Relaxed surfaces of NbGaZn2 (P4/mmm)

Miller indices refer to the conventional cell with roughly a = 3.9 Å, c = 4.0 Å. A slab's termination, or an adsorbate's site, needn't be the most stable one. Unless it was free, the lattice is the bulk crystal's, which may come from another functional.

A (111) slab (7 Ga, 7 Nb and 14 Zn atoms), relaxed in r2SCAN:
28
Lattice="5.48 0 0 2.74 4.8383 0 0 0 28.3297" pbc="T T F"
Zn 1.353 0.829 7.202
Zn 4.127 0.829 7.202
Ga 2.74 3.299 7.188
Nb 5.48 3.259 7.54
Ga 5.48 1.683 9.619
Zn 4.081 4.145 9.626
Zn 6.879 4.145 9.626
Nb 2.74 1.706 9.672
Ga 2.74 0.176 11.89
Nb 5.48 0.174 11.912
Zn 4.113 2.593 11.899
Zn 6.847 2.593 11.899
Zn 1.37 1.051 14.165
Zn 4.11 1.051 14.165
Ga 2.74 3.47 14.165
Nb 5.48 3.47 14.165
Nb 2.74 1.927 16.418
Ga 5.48 1.925 16.44
Zn 4.113 4.346 16.43
Zn 6.847 4.346 16.43
Ga 2.74 0.419 18.71
Nb 5.48 0.395 18.658
Zn 4.081 2.795 18.704
Zn 6.879 2.795 18.704
Nb 5.48 3.681 20.79
Zn 1.387 1.272 21.128
Zn 4.093 1.272 21.128
Ga 2.74 3.641 21.142

A (001) slab (4 Ga, 4 Nb and 8 Zn atoms), relaxed in r2SCAN with the first 8 atoms held:
16
Lattice="3.8749 0 0 0 3.8749 0 0 0 28.7369" pbc="T T F"
Nb 0 0 11.378
Ga 1.937 1.937 11.378
Zn 1.937 0 13.372
Zn 0 1.937 13.372
Nb 0 0 15.365
Ga 1.937 1.937 15.365
Zn 1.937 0 17.359
Zn 0 1.937 17.359
Ga 1.937 1.937 7.216
Nb 0 0 7.491
Zn 1.937 0 9.37
Zn 0 1.937 9.37
Nb 0 0 19.301
Ga 1.937 1.937 19.463
Zn 1.937 0 21.409
Zn 0 1.937 21.409

A (110) slab (12 Ga, 12 Nb and 24 Zn atoms), relaxed in r2SCAN:
48
Lattice="5.48 0 0 0 7.9754 0 0 0 31.22" pbc="T T F"
Zn 1.315 5.982 7.557
Zn 4.165 5.982 7.557
Ga 2.74 0.007 8.544
Ga 2.74 3.981 8.544
Nb 0 4.063 8.899
Nb 0 7.9 8.899
Zn 1.416 1.994 9.915
Zn 4.064 1.994 9.915
Zn 1.409 5.982 10.202
Zn 4.071 5.982 10.202
Ga 0 0.036 11.511
Nb 2.74 0.029 11.498
Ga 0 3.952 11.511
Nb 2.74 3.959 11.498
Zn 1.371 1.994 12.856
Zn 4.109 1.994 12.856
Zn 1.37 5.982 12.882
Zn 4.11 5.982 12.882
Nb 0 0.006 14.243
Nb 0 3.982 14.243
Ga 2.74 3.99 14.23
Ga 2.74 7.973 14.23
Zn 1.371 1.994 15.611
Zn 4.109 1.994 15.611
Zn 1.369 5.982 15.609
Zn 4.111 5.982 15.609
Ga 0 0.002 16.99
Ga 0 3.985 16.99
Nb 2.74 3.994 16.977
Nb 2.74 7.969 16.977
Zn 1.37 1.994 18.337
Zn 4.11 1.994 18.337
Zn 1.369 5.982 18.364
Zn 4.111 5.982 18.364
Nb 0 4.017 19.722
Ga 2.74 4.023 19.709
Nb 0 7.946 19.722
Ga 2.74 7.94 19.709
Zn 1.331 1.994 21.017
Zn 4.149 1.994 21.017
Zn 1.324 5.982 21.305
Zn 4.156 5.982 21.305
Nb 2.74 0.076 22.321
Nb 2.74 3.912 22.321
Ga 0 3.995 22.676
Ga 0 7.968 22.676
Zn 1.425 1.994 23.663
Zn 4.055 1.994 23.663

A (112) slab (7 Ga, 7 Nb and 14 Zn atoms), relaxed in r2SCAN with the first 12 atoms held:
28
Lattice="5.48 0 0 0 6.7773 0 0 0 25.2592" pbc="T T F"
Ga 0 0.131 10.614
Nb 2.74 0.131 10.614
Zn 1.37 2.412 11.42
Zn 4.11 2.412 11.42
Nb 0 4.693 12.227
Ga 2.74 4.693 12.227
Zn 1.37 0.196 13.033
Zn 4.11 0.196 13.033
Ga 0 2.477 13.839
Nb 2.74 2.477 13.839
Zn 1.37 4.758 14.645
Zn 4.11 4.758 14.645
Ga 0 4.628 7.367
Nb 2.74 4.506 7.592
Zn 1.334 0.048 8.061
Zn 4.146 0.048 8.061
Ga 2.74 2.212 8.813
Nb 0 2.354 9.036
Zn 1.367 4.621 9.83
Zn 4.113 4.621 9.83
Nb 0 0.282 15.415
Ga 2.74 0.291 15.406
Zn 1.378 2.551 16.456
Zn 4.102 2.551 16.456
Nb 2.74 4.857 16.931
Ga 0 4.712 17.251
Zn 1.411 0.221 17.794
Zn 4.069 0.221 17.794
